Relaxed structures from a DFT study of interstitial H in amorphous In-Ga oxide (In:Ga = 2:1)

They can include metastable forms and reference structures, such as a clean host or a free molecule. Learned potentials proposed many of the starting structures, and made any amorphous part.

A periodic cell (Ga24HIn48O108, charge +1), relaxed in r2SCAN:
181
Lattice="13.2072 0 0 0 13.2072 0 0 0 13.2072" pbc="T T T"
O 12.919 0.863 0.044
Ga 12.605 7.688 0.059
Ga 1.53 0.411 0.263
In 5.418 5.687 0.348
O 4.801 7.686 0.26
O 0.705 8.991 0.347
O 13 3.834 0.358
O 9.781 11.433 0.366
In 1.596 5.154 0.541
O 3.629 4.188 0.566
Ga 11.4 4.741 0.797
O 6.465 9.936 0.941
In 11.259 12.878 0.953
O 9.914 1.227 1.074
In 7.865 11.479 1.162
In 7.119 2.831 1.418
O 12.081 6.392 1.416
Ga 3.53 11.276 1.412
O 2.286 6.896 1.514
O 1.787 12.057 1.461
In 0.171 10.589 1.645
O 5.286 1.782 1.733
O 6.684 4.828 1.709
O 8.748 7.416 1.797
O 3.495 9.491 1.823
O 1.76 1.435 1.934
In 3.393 2.922 2.269
In 5.498 8.845 2.308
In 13.138 2.688 2.358
O 11.209 3.845 2.43
O 1.466 4.139 2.413
O 11.969 11.714 2.539
O 7.243 12.82 2.665
O 8.824 10.526 2.839
Ga 9.294 8.825 2.879
O 11.946 1.181 3.025
O 3.989 12.162 3.033
In 9.997 1.934 3.094
In 7.691 6.122 3.076
Ga 11.54 6.71 3.106
O 5.706 6.977 3.084
Ga 2.35 0.072 3.152
O 8.126 2.789 3.198
In 2.385 8.253 3.214
O 0.644 9.314 3.185
O 11.066 8.476 3.273
In 5.588 0.57 3.47
O 3.538 1.389 3.896
O 3.705 4.158 3.969
O 6.164 9.889 4.025
O 10.071 5.92 4.102
In 1.482 5.191 4.222
O 12.774 6.15 4.335
In 8.181 11.858 4.308
O 8.393 8.038 4.417
O 1.083 12.787 4.378
In 12.06 12.766 4.383
O 9.752 0.064 4.463
In 4.832 5.86 4.601
O 2.879 6.74 4.58
O 0.035 3.412 4.687
In 12.493 9.251 4.707
O 3.289 9.533 4.701
O 7.005 5.235 4.896
In 4.69 11.097 4.93
O 5.971 2.075 4.994
In 11.379 4.393 4.951
O 9.97 2.872 5.239
O 6.344 12.627 5.223
In 7.8 3.188 5.274
Ga 9.777 7.256 5.403
Ga 7.041 9.047 5.429
O 11.624 10.955 5.376
In 4.005 2.774 5.568
O 0.81 8.327 5.892
O 8.313 10.373 5.963
O 11.193 8.18 6.091
In 1.852 0.126 6.19
Ga 2.475 9.024 6.23
O 3.765 12.598 6.15
O 12.041 0.551 6.289
O 6.279 7.583 6.286
In 9.952 0.812 6.447
O 2.154 2.176 6.404
Ga 0.724 3.288 6.406
O 1.327 5.072 6.415
Ga 6.217 0.824 6.532
O 4.458 4.827 6.475
O 7.967 1.488 6.849
Ga 7.221 5.952 6.755
O 5.544 10.268 6.8
O 8.963 6.54 6.867
O 11.672 5.278 6.955
In 12.906 6.994 7.01
In 10.488 10.347 6.992
O 7.513 4.07 7.234
O 2.156 10.507 7.29
O 4.95 2.067 7.404
In 2.881 5.979 7.43
O 3.542 7.994 7.454
O 9.499 12.135 7.678
O 12.857 2.93 7.832
In 7.452 11.287 7.79
In 4.076 11.493 7.908
O 6.016 12.821 8.033
O 1.009 12.96 8.023
O 12.377 10.146 8.108
In 5.559 8.458 8.234
In 12.478 0.943 8.344
In 5.424 4.091 8.285
Ga 0.662 11.169 8.297
O 10.311 1.553 8.475
Ga 11.883 4.318 8.547
O 6.401 6.072 8.475
O 1.325 7.091 8.533
In 9.943 6.781 8.642
O 10.025 8.988 8.552
In 8.526 2.764 8.69
O 7.318 9.412 8.694
O 11.935 7.233 8.969
O 3.733 5.201 9.14
In 5.067 1.092 9.343
O 10.17 4.552 9.269
In 2.475 8.793 9.326
O 4.222 9.943 9.333
O 6.471 2.721 9.533
Ga 11.727 9.166 9.573
O 3.467 12.725 9.56
O 12.026 12.627 9.716
O 1.41 10.492 9.81
In 9.9 12.996 9.812
O 12.904 4.718 10.042
O 8.252 11.732 10.057
O 3.639 2.417 10.225
In 8.719 9.505 10.194
O 0.218 1.598 10.446
In 0.361 6.696 10.393
O 8.982 7.13 10.441
O 5.441 7.623 10.393
In 7.082 6.206 10.487
In 2.231 0.899 10.565
Ga 4.077 6.34 10.551
O 8.58 1.566 10.658
O 10.662 10.242 10.741
H 2.033 4.347 10.778
O 8.042 4.361 10.761
O 2.591 7.351 11.005
O 12.932 8.658 10.951
O 5.566 13.191 11.015
In 4.128 11.277 11.122
Ga 9.84 4.474 11.183
Ga 7.196 2.743 11.342
O 6.068 10.533 11.324
Ga 12.573 0.1 11.44
Ga 7.038 12.117 11.363
In 12.976 3.275 11.569
O 4.842 5.043 11.604
O 1.968 4.01 11.687
O 1.198 12.603 11.735
O 10.701 0.231 11.802
O 10.857 3.061 11.784
In 0.76 10.405 11.756
Ga 3.862 3.293 11.948
O 2.807 10.021 12.139
O 8.426 9.209 12.228
Ga 9.678 1.679 12.449
O 5.63 2.615 12.365
In 6.309 8.773 12.366
O 0.357 6.34 12.45
O 2.964 1.37 12.623
O 7.134 6.697 12.556
Ga 10.694 10.244 12.572
O 10.271 5.496 12.697
O 8.24 2.807 12.937
In 9.166 7.33 12.886
O 12.369 11.17 12.93
O 7.239 12.933 12.99
In 5.214 0.654 13.051
In 2.774 8.235 13.166
O 10.963 8.492 13.176
O 4.26 12.057 13.194

A periodic cell (Ga24HIn48O108, charge +1), relaxed in HSE06:
181
Lattice="13.2072 0 0 0 13.2072 0 0 0 13.2072" pbc="T T T"
O 4.274 12.048 0.004
O 12.904 0.84 0.07
Ga 12.615 7.684 0.059
O 4.801 7.687 0.233
Ga 1.509 0.396 0.276
O 13.018 3.844 0.337
In 5.423 5.701 0.321
O 0.702 8.993 0.356
O 9.768 11.4 0.371
In 1.604 5.155 0.545
O 3.62 4.171 0.567
Ga 11.412 4.744 0.77
In 11.238 12.846 0.922
O 6.521 9.876 0.969
O 9.944 1.222 1.095
In 7.86 11.466 1.177
In 7.102 2.85 1.422
O 12.08 6.39 1.407
Ga 3.518 11.281 1.422
O 2.286 6.911 1.479
O 1.778 12.048 1.464
O 5.293 1.776 1.727
O 6.672 4.846 1.691
In 0.16 10.588 1.65
O 8.751 7.406 1.808
O 3.511 9.492 1.826
O 1.751 1.429 1.945
In 13.129 2.689 2.342
In 3.382 2.904 2.258
In 5.492 8.858 2.332
O 11.216 3.84 2.386
O 1.456 4.135 2.415
O 11.986 11.755 2.526
O 7.209 12.784 2.675
Ga 9.303 8.819 2.887
O 8.813 10.515 2.858
O 3.971 12.155 3.048
O 11.953 1.231 3.103
In 10.006 1.948 3.095
In 7.664 6.139 3.07
Ga 11.542 6.695 3.099
O 5.7 6.993 3.103
Ga 2.341 0.071 3.163
O 8.125 2.782 3.183
In 2.374 8.258 3.194
O 0.643 9.329 3.194
O 11.072 8.462 3.274
In 5.575 0.562 3.467
O 3.543 1.382 3.888
O 3.716 4.124 3.95
O 10.095 5.908 4.109
O 6.144 9.87 4.056
In 1.458 5.186 4.221
O 12.78 6.149 4.32
In 8.169 11.864 4.309
O 8.415 8.032 4.427
O 1.078 12.802 4.393
In 12.052 12.768 4.383
O 9.731 0.064 4.463
O 2.871 6.718 4.507
In 4.807 5.82 4.558
O 0.035 3.439 4.718
In 12.491 9.237 4.712
O 3.284 9.521 4.699
O 6.997 5.253 4.886
O 5.967 2.073 4.986
In 11.384 4.392 4.974
In 4.68 11.087 4.954
O 9.959 2.889 5.219
In 7.795 3.188 5.25
O 6.319 12.63 5.219
Ga 9.798 7.239 5.404
Ga 7.076 9.043 5.426
O 11.619 10.942 5.365
In 4.007 2.769 5.558
O 0.81 8.326 5.9
O 8.295 10.4 5.962
O 11.21 8.164 6.087
In 1.856 0.139 6.191
Ga 2.482 9.01 6.229
O 3.738 12.573 6.169
O 11.997 0.532 6.29
In 9.928 0.807 6.435
O 2.157 2.18 6.388
Ga 0.738 3.306 6.426
O 1.367 5.073 6.415
O 6.349 7.625 6.36
Ga 6.208 0.826 6.527
O 4.46 4.831 6.451
O 7.956 1.481 6.829
Ga 7.24 5.952 6.757
O 5.51 10.297 6.833
O 8.995 6.508 6.866
O 11.72 5.273 6.957
In 12.914 7.007 7.022
In 10.496 10.387 7.002
O 7.532 4.051 7.197
O 2.169 10.469 7.319
O 4.945 2.07 7.401
In 2.898 5.975 7.442
O 3.55 7.982 7.45
O 9.478 12.144 7.679
O 12.866 2.922 7.845
In 7.445 11.31 7.786
In 4.066 11.502 7.932
O 6.012 12.837 8.035
O 0.977 12.942 7.989
O 12.366 10.177 8.118
In 5.56 8.509 8.237
In 12.457 0.936 8.315
In 5.437 4.083 8.255
Ga 0.679 11.153 8.288
O 10.287 1.571 8.445
O 6.432 6 8.474
O 1.332 7.094 8.537
O 10.027 9.006 8.531
Ga 11.893 4.321 8.552
In 9.954 6.801 8.636
In 8.503 2.749 8.657
O 7.306 9.47 8.721
O 11.938 7.252 8.961
O 3.749 5.183 9.13
O 10.19 4.574 9.277
In 2.477 8.799 9.317
In 5.066 1.095 9.353
O 4.21 9.949 9.351
O 6.473 2.722 9.522
Ga 11.73 9.173 9.569
O 3.46 12.722 9.586
O 11.976 12.697 9.722
O 1.388 10.472 9.813
In 9.871 13.055 9.826
O 12.92 4.739 10.033
O 8.269 11.751 10.087
O 3.641 2.392 10.249
In 8.734 9.518 10.181
O 5.458 7.602 10.34
In 0.368 6.713 10.391
O 8.976 7.143 10.405
O 0.236 1.616 10.475
In 7.102 6.212 10.463
Ga 4.089 6.338 10.527
In 2.235 0.892 10.607
O 8.601 1.602 10.635
O 10.667 10.218 10.745
H 2.056 4.346 10.773
O 8.041 4.371 10.789
O 12.933 8.657 10.947
O 2.615 7.364 10.984
O 5.571 13.183 11.014
In 4.127 11.268 11.142
Ga 9.843 4.474 11.171
Ga 7.206 2.745 11.335
Ga 12.562 0.142 11.438
O 6.053 10.521 11.357
Ga 7.03 12.098 11.374
In 12.996 3.308 11.552
O 4.822 5.051 11.612
O 1.983 4.014 11.678
O 1.157 12.598 11.733
O 10.691 0.247 11.826
O 10.872 3.083 11.804
In 0.745 10.405 11.759
Ga 3.873 3.303 11.946
O 8.438 9.187 12.203
O 2.786 10.036 12.151
O 5.629 2.6 12.348
O 0.373 6.346 12.443
In 6.332 8.768 12.381
Ga 9.704 1.706 12.483
O 7.138 6.704 12.534
O 2.948 1.334 12.641
Ga 10.685 10.216 12.572
O 10.264 5.5 12.686
O 8.222 2.764 12.949
In 9.164 7.324 12.893
O 12.355 11.135 12.947
In 5.219 0.645 13.047
O 7.217 12.898 13.004
In 2.78 8.243 13.147
O 10.962 8.468 13.168

A periodic cell (Ga24HIn48O108, charge -1), relaxed in r2SCAN:
181
Lattice="13.2072 0 0 0 13.2072 0 0 0 13.2072" pbc="T T T"
O 9.88 5.307 0.012
O 4.301 12.039 0
O 12.929 0.814 0.113
Ga 12.589 7.626 0.065
Ga 1.536 0.356 0.271
O 4.789 7.704 0.282
O 0.675 8.947 0.32
O 12.866 3.804 0.428
In 5.407 5.694 0.401
O 9.752 11.422 0.366
In 1.599 5.108 0.497
O 3.781 4.236 0.646
In 11.233 12.86 0.926
Ga 11.331 4.723 0.968
O 6.446 9.953 0.961
O 10.003 1.309 1.086
In 7.842 11.492 1.186
In 7.134 2.847 1.442
Ga 3.528 11.267 1.405
O 12.093 6.39 1.465
O 2.238 6.882 1.484
O 1.779 12.011 1.458
In 0.137 10.561 1.621
O 5.304 1.785 1.733
O 6.743 4.847 1.726
O 3.485 9.484 1.834
O 1.797 1.401 1.938
O 8.645 7.545 1.86
In 13.162 2.64 2.303
In 3.419 2.923 2.259
In 5.492 8.844 2.322
O 1.497 4.103 2.373
O 11.967 11.723 2.532
O 11.242 3.838 2.621
O 7.252 12.851 2.687
O 8.827 10.584 2.875
Ga 9.283 8.883 2.962
O 3.991 12.159 3.033
O 11.976 1.189 3.085
In 10.018 1.923 3.134
In 7.712 6.144 3.093
Ga 11.568 6.79 3.14
O 5.701 6.971 3.079
Ga 2.368 0.066 3.171
O 8.135 2.766 3.225
In 2.369 8.242 3.205
O 11.08 8.551 3.243
O 0.638 9.318 3.177
In 5.592 0.59 3.481
O 3.555 1.39 3.907
O 3.709 4.152 3.973
O 6.157 9.895 4.039
O 10.083 5.978 4.094
In 1.5 5.168 4.184
O 12.824 6.195 4.321
In 8.174 11.899 4.343
O 1.102 12.767 4.391
In 12.071 12.758 4.386
O 9.758 0.08 4.483
O 2.885 6.732 4.544
O 8.411 8.088 4.491
In 4.837 5.854 4.597
O 0.104 3.423 4.664
In 12.508 9.277 4.72
O 3.282 9.536 4.696
In 11.409 4.377 4.859
O 7.02 5.263 4.894
In 4.677 11.109 4.94
O 5.974 2.099 5.008
O 6.334 12.654 5.241
O 9.981 2.878 5.265
In 7.814 3.205 5.292
O 11.588 10.957 5.368
Ga 9.783 7.253 5.454
Ga 7.023 9.085 5.474
In 4.006 2.78 5.58
O 0.82 8.351 5.9
O 8.291 10.421 5.987
O 11.218 8.188 6.066
In 1.84 0.129 6.211
Ga 2.48 9.051 6.241
O 3.761 12.618 6.16
O 12.056 0.501 6.303
O 6.272 7.605 6.307
O 2.166 2.176 6.413
Ga 0.744 3.307 6.396
O 1.363 5.08 6.394
In 9.97 0.835 6.465
O 4.457 4.842 6.463
Ga 6.229 0.858 6.556
O 11.731 5.246 6.839
Ga 7.224 5.977 6.769
O 5.518 10.284 6.799
O 7.98 1.516 6.861
O 8.966 6.551 6.904
In 12.909 6.97 6.968
In 10.471 10.366 7.004
O 7.462 4.094 7.217
O 2.145 10.559 7.261
O 4.955 2.086 7.423
In 2.88 5.995 7.436
O 3.534 8.017 7.461
O 9.492 12.159 7.691
O 12.84 2.891 7.763
In 7.456 11.338 7.822
In 4.072 11.518 7.926
O 12.368 10.18 8.104
O 6.011 12.853 8.051
O 1.015 12.976 8.054
In 5.438 4.119 8.272
In 5.55 8.458 8.273
Ga 0.663 11.18 8.302
In 12.479 0.943 8.366
Ga 11.816 4.264 8.442
O 10.344 1.539 8.475
O 6.399 6.101 8.484
O 1.32 7.103 8.524
O 10.01 8.989 8.526
In 8.595 2.855 8.718
In 9.906 6.693 8.735
O 7.276 9.479 8.704
O 11.906 7.222 8.895
O 10.062 4.452 8.979
O 3.77 5.231 9.116
O 4.191 9.954 9.342
In 5.077 1.142 9.38
In 2.445 8.784 9.358
O 6.497 2.785 9.543
Ga 11.704 9.143 9.533
O 3.468 12.748 9.578
O 1.43 10.519 9.807
O 12.005 12.654 9.755
In 9.881 13.054 9.841
O 12.912 4.686 9.874
O 8.264 11.745 10.091
O 3.616 2.434 10.231
In 8.699 9.479 10.191
In 0.306 6.636 10.348
O 8.769 7.267 10.348
O 5.388 7.632 10.403
O 0.214 1.647 10.488
In 7.003 6.167 10.53
In 2.217 0.921 10.586
O 8.609 1.608 10.627
Ga 4.018 6.337 10.56
O 10.651 10.193 10.742
O 8.135 4.416 10.833
O 12.961 8.648 10.858
H 10.821 5.932 10.952
O 2.549 7.356 11.03
O 5.573 13.183 11.009
In 4.115 11.281 11.135
Ga 7.221 2.788 11.345
Ga 9.942 4.685 11.342
O 6.063 10.524 11.33
Ga 7.035 12.111 11.389
Ga 12.572 0.178 11.455
In 13.093 3.44 11.549
O 4.864 5.088 11.6
O 10.896 3.152 11.738
In 0.706 10.396 11.733
O 1.152 12.59 11.725
O 10.707 0.28 11.843
Ga 3.787 3.404 11.913
O 1.951 4.012 11.933
O 2.769 10.04 12.155
O 5.592 2.642 12.306
O 8.46 9.213 12.277
Ga 9.756 1.792 12.446
O 0.227 6.254 12.401
In 6.317 8.779 12.388
O 2.972 1.27 12.635
O 7.102 6.723 12.591
Ga 10.618 10.182 12.574
O 8.203 2.717 12.948
O 12.319 11.1 12.947
In 5.18 0.695 13.023
In 9.123 7.297 12.999
O 7.206 12.925 13.013
O 10.946 8.421 13.149
In 2.761 8.235 13.161

A periodic cell (Ga24HIn48O108, charge -1), relaxed in HSE06:
181
Lattice="13.2072 0 0 0 13.2072 0 0 0 13.2072" pbc="T T T"
O 9.889 5.312 0.019
O 4.328 12.02 0.024
O 12.916 0.801 0.139
Ga 12.601 7.624 0.062
Ga 1.513 0.33 0.283
O 4.798 7.708 0.258
O 0.674 8.95 0.325
O 12.874 3.81 0.417
In 5.406 5.706 0.377
O 9.736 11.391 0.367
In 1.613 5.109 0.498
O 3.797 4.231 0.654
In 11.211 12.827 0.894
Ga 11.346 4.732 0.967
O 6.518 9.89 0.991
O 10.032 1.301 1.11
In 7.836 11.488 1.201
In 7.119 2.867 1.443
O 2.244 6.895 1.442
Ga 3.512 11.27 1.416
O 12.099 6.397 1.463
O 1.764 11.994 1.459
In 0.118 10.554 1.625
O 5.309 1.782 1.728
O 6.738 4.869 1.706
O 3.504 9.483 1.838
O 1.793 1.393 1.946
O 8.659 7.534 1.887
In 3.411 2.912 2.248
In 13.155 2.626 2.269
In 5.489 8.858 2.344
O 1.49 4.093 2.367
O 11.98 11.761 2.519
O 11.257 3.84 2.609
O 7.216 12.822 2.696
O 8.815 10.583 2.894
Ga 9.291 8.888 2.977
O 3.967 12.154 3.047
In 10.025 1.931 3.14
In 7.683 6.159 3.092
Ga 11.572 6.789 3.138
O 5.695 6.989 3.101
Ga 2.361 0.069 3.184
O 11.986 1.237 3.156
O 8.135 2.764 3.207
In 2.358 8.247 3.18
O 11.085 8.549 3.249
O 0.633 9.324 3.183
In 5.576 0.587 3.478
O 3.558 1.387 3.902
O 3.71 4.126 3.959
O 10.104 5.974 4.096
O 6.136 9.882 4.069
In 1.48 5.158 4.179
O 12.831 6.191 4.305
In 8.155 11.911 4.343
O 1.097 12.788 4.407
In 12.065 12.761 4.384
O 9.736 0.082 4.478
O 2.874 6.712 4.467
O 8.433 8.097 4.507
In 4.809 5.821 4.558
O 0.109 3.451 4.695
In 12.512 9.261 4.733
O 3.275 9.524 4.694
In 11.416 4.373 4.853
O 7.006 5.28 4.885
O 5.967 2.101 4.998
In 4.663 11.1 4.963
O 9.972 2.893 5.241
O 6.304 12.662 5.236
In 7.808 3.204 5.267
O 11.594 10.946 5.361
Ga 9.802 7.241 5.451
Ga 7.054 9.091 5.477
In 4.008 2.781 5.572
O 0.823 8.343 5.911
O 8.268 10.458 5.989
O 11.247 8.156 6.057
In 1.846 0.157 6.21
Ga 2.49 9.028 6.24
O 3.73 12.591 6.179
O 12.009 0.49 6.297
In 9.944 0.84 6.448
O 2.168 2.191 6.399
Ga 0.751 3.332 6.419
O 4.459 4.848 6.442
O 1.395 5.091 6.398
O 6.339 7.649 6.38
Ga 6.221 0.864 6.549
O 7.969 1.514 6.833
O 11.777 5.22 6.842
Ga 7.237 5.977 6.77
O 5.48 10.307 6.828
O 8.991 6.518 6.89
In 12.92 6.961 6.971
In 10.486 10.42 7.017
O 7.479 4.078 7.18
O 2.166 10.507 7.297
O 4.948 2.088 7.42
In 2.896 5.987 7.455
O 3.544 7.998 7.46
O 9.476 12.177 7.689
O 12.868 2.879 7.793
In 7.457 11.369 7.826
In 4.062 11.523 7.949
O 0.983 12.954 8.013
O 12.362 10.211 8.113
O 6.006 12.869 8.05
In 5.454 4.107 8.243
In 12.454 0.928 8.329
In 5.551 8.512 8.273
Ga 0.686 11.161 8.291
O 10.325 1.559 8.441
Ga 11.819 4.249 8.449
O 6.423 6.028 8.482
O 1.326 7.1 8.534
O 10.019 9.013 8.491
In 8.592 2.867 8.694
In 9.922 6.685 8.711
O 7.261 9.544 8.731
O 11.906 7.231 8.883
O 10.065 4.452 8.968
O 3.785 5.207 9.111
In 2.445 8.789 9.346
In 5.076 1.145 9.39
O 4.181 9.959 9.362
O 6.498 2.784 9.53
Ga 11.705 9.146 9.519
O 3.459 12.743 9.603
O 1.408 10.499 9.814
O 11.956 12.724 9.76
O 12.897 4.702 9.887
In 9.852 13.116 9.852
O 8.28 11.768 10.112
In 8.718 9.477 10.165
O 3.615 2.409 10.258
In 0.297 6.65 10.343
O 8.758 7.282 10.268
O 5.411 7.615 10.348
O 0.237 1.663 10.526
In 7.027 6.179 10.504
Ga 4.038 6.342 10.532
In 2.22 0.911 10.63
O 8.621 1.643 10.597
O 10.652 10.166 10.739
O 8.127 4.425 10.86
H 10.782 5.949 10.944
O 12.954 8.645 10.854
O 2.583 7.374 11.011
O 5.574 13.173 11.008
In 4.118 11.27 11.156
Ga 7.229 2.787 11.336
Ga 9.932 4.686 11.352
O 6.055 10.511 11.364
Ga 7.03 12.095 11.395
Ga 12.559 0.213 11.454
In 13.113 3.46 11.547
O 4.85 5.101 11.604
In 0.691 10.393 11.737
O 1.104 12.583 11.725
O 10.9 3.169 11.761
O 10.696 0.299 11.866
Ga 3.806 3.425 11.903
O 1.965 4.002 11.956
O 8.487 9.179 12.247
O 2.751 10.059 12.17
O 5.592 2.627 12.29
O 0.244 6.261 12.391
In 6.351 8.775 12.405
Ga 9.778 1.815 12.488
O 7.115 6.729 12.568
Ga 10.599 10.151 12.568
O 2.961 1.209 12.657
In 5.18 0.684 13.019
O 8.187 2.674 12.957
In 9.126 7.29 13.035
O 12.3 11.067 12.958
O 7.188 12.896 13.021
In 2.773 8.242 13.135
O 10.947 8.4 13.149

A periodic cell (Ga24HIn48O108, charge +1), relaxed in r2SCAN:
181
Lattice="13.2072 0 0 0 13.2072 0 0 0 13.2072" pbc="T T T"
O 12.806 0.774 0.09
Ga 12.615 7.605 0.076
Ga 1.367 0.247 0.296
O 4.797 7.702 0.267
O 12.955 3.789 0.416
O 0.686 8.934 0.351
O 9.765 11.366 0.398
In 1.706 5.097 0.548
In 5.441 5.707 0.455
O 3.817 4.36 0.799
Ga 11.386 4.705 0.84
O 6.397 9.977 0.932
In 11.201 12.812 1.003
O 9.921 1.23 1.12
In 7.849 11.452 1.179
Ga 3.498 11.266 1.318
O 12.058 6.364 1.44
In 7.192 2.849 1.488
O 2.252 6.899 1.539
O 1.723 11.967 1.454
O 5.345 1.801 1.701
O 6.893 4.861 1.671
In 0.11 10.509 1.669
O 8.738 7.471 1.81
O 3.496 9.501 1.845
O 1.768 1.382 1.905
In 3.439 2.951 2.298
In 5.489 8.831 2.301
In 13.161 2.663 2.355
O 1.494 4.099 2.427
O 11.204 3.832 2.501
O 11.944 11.672 2.586
O 7.258 12.835 2.66
Ga 9.302 8.848 2.909
O 8.807 10.54 2.871
O 5.707 6.932 3.029
O 3.977 12.165 2.978
O 11.983 1.163 3.059
In 10.044 1.925 3.14
In 7.742 6.15 3.111
Ga 11.55 6.729 3.126
Ga 2.371 0.071 3.153
In 2.389 8.25 3.222
O 0.627 9.27 3.209
O 8.166 2.752 3.256
O 11.075 8.495 3.288
In 5.589 0.57 3.447
O 3.562 1.403 3.873
O 3.695 4.17 4.025
O 6.138 9.874 4.02
O 10.067 5.941 4.112
In 1.5 5.185 4.223
O 12.782 6.148 4.349
In 8.182 11.885 4.325
O 8.395 8.058 4.444
In 12.095 12.747 4.402
O 1.112 12.783 4.393
O 9.779 0.059 4.481
In 4.843 5.878 4.613
O 2.888 6.749 4.597
O 0.054 3.414 4.7
In 12.502 9.243 4.749
O 3.258 9.554 4.711
In 11.391 4.393 4.934
O 7.013 5.242 4.909
In 4.666 11.106 4.901
O 5.978 2.081 4.979
O 6.318 12.629 5.207
O 9.993 2.867 5.278
In 7.809 3.188 5.296
Ga 9.784 7.275 5.422
Ga 7.019 9.08 5.449
O 11.65 10.955 5.419
In 4.009 2.765 5.579
O 0.812 8.317 5.929
O 8.306 10.399 5.971
O 11.21 8.172 6.112
In 1.817 0.125 6.23
Ga 2.473 9.021 6.241
O 3.727 12.574 6.157
O 12.099 0.53 6.311
O 6.268 7.584 6.271
In 9.983 0.831 6.443
O 2.156 2.169 6.412
Ga 0.732 3.294 6.419
O 1.33 5.081 6.43
Ga 6.22 0.824 6.521
O 4.466 4.84 6.489
O 7.97 1.485 6.841
Ga 7.235 5.977 6.752
O 5.553 10.255 6.781
O 8.975 6.548 6.879
O 11.663 5.255 6.964
In 12.917 6.954 7.016
In 10.509 10.37 7.03
O 7.524 4.085 7.24
O 2.146 10.485 7.344
O 4.961 2.06 7.388
In 2.888 5.971 7.453
O 3.551 7.991 7.453
O 9.504 12.162 7.676
In 7.463 11.292 7.804
O 12.886 2.934 7.858
In 4.102 11.475 7.905
O 6.01 12.815 8.023
O 1.052 13.001 8.137
In 5.57 8.451 8.242
O 12.399 10.169 8.155
In 5.451 4.129 8.253
In 12.459 0.962 8.368
O 10.33 1.59 8.439
Ga 0.678 11.188 8.374
O 6.437 6.106 8.48
O 1.341 7.078 8.545
O 10.04 8.983 8.548
Ga 11.866 4.296 8.56
In 8.524 2.776 8.674
In 9.954 6.766 8.657
O 7.326 9.412 8.696
O 11.947 7.22 8.973
O 3.789 5.24 9.164
In 5.049 1.1 9.331
O 10.147 4.537 9.282
In 2.453 8.812 9.279
O 4.224 9.936 9.345
O 6.421 2.764 9.516
Ga 11.743 9.136 9.583
O 3.493 12.698 9.578
O 11.964 12.649 9.717
In 9.845 13.049 9.789
O 1.47 10.524 9.875
O 8.255 11.704 10.038
O 3.519 2.353 10.125
O 12.863 4.733 10.055
In 8.735 9.474 10.195
In 2.095 0.801 10.41
In 0.405 6.667 10.408
O 8.983 7.13 10.448
O 5.478 7.66 10.399
O 0.14 1.617 10.481
O 8.552 1.594 10.543
In 7.082 6.198 10.514
Ga 4.08 6.428 10.551
O 8.033 4.358 10.836
O 10.675 10.189 10.759
O 12.987 8.642 10.922
O 5.622 0.025 10.996
O 2.604 7.433 11.019
In 4.094 11.281 11.144
Ga 9.853 4.434 11.202
Ga 7.154 2.729 11.302
O 6.026 10.545 11.348
Ga 7.038 12.09 11.335
Ga 12.476 0.123 11.448
In 13.108 3.363 11.596
Ga 3.887 3.499 11.596
O 4.857 5.138 11.606
O 1.073 12.561 11.703
O 10.604 0.196 11.807
O 10.875 3.03 11.802
In 0.737 10.376 11.796
O 2.052 3.815 12.045
O 5.488 2.627 12.215
O 8.424 9.207 12.238
O 2.804 10.124 12.327
In 6.306 8.774 12.368
Ga 9.703 1.678 12.498
O 0.373 6.266 12.457
O 2.654 1.296 12.565
H 2.323 2.233 12.611
O 7.125 6.711 12.578
Ga 10.676 10.183 12.588
O 10.232 5.444 12.746
O 8.127 2.613 12.914
In 9.156 7.305 12.908
In 5.362 0.688 13.039
O 12.334 11.098 12.988
O 7.279 12.885 12.969
O 10.974 8.421 13.148
In 2.767 8.235 13.198
O 4.162 12.242 13.165
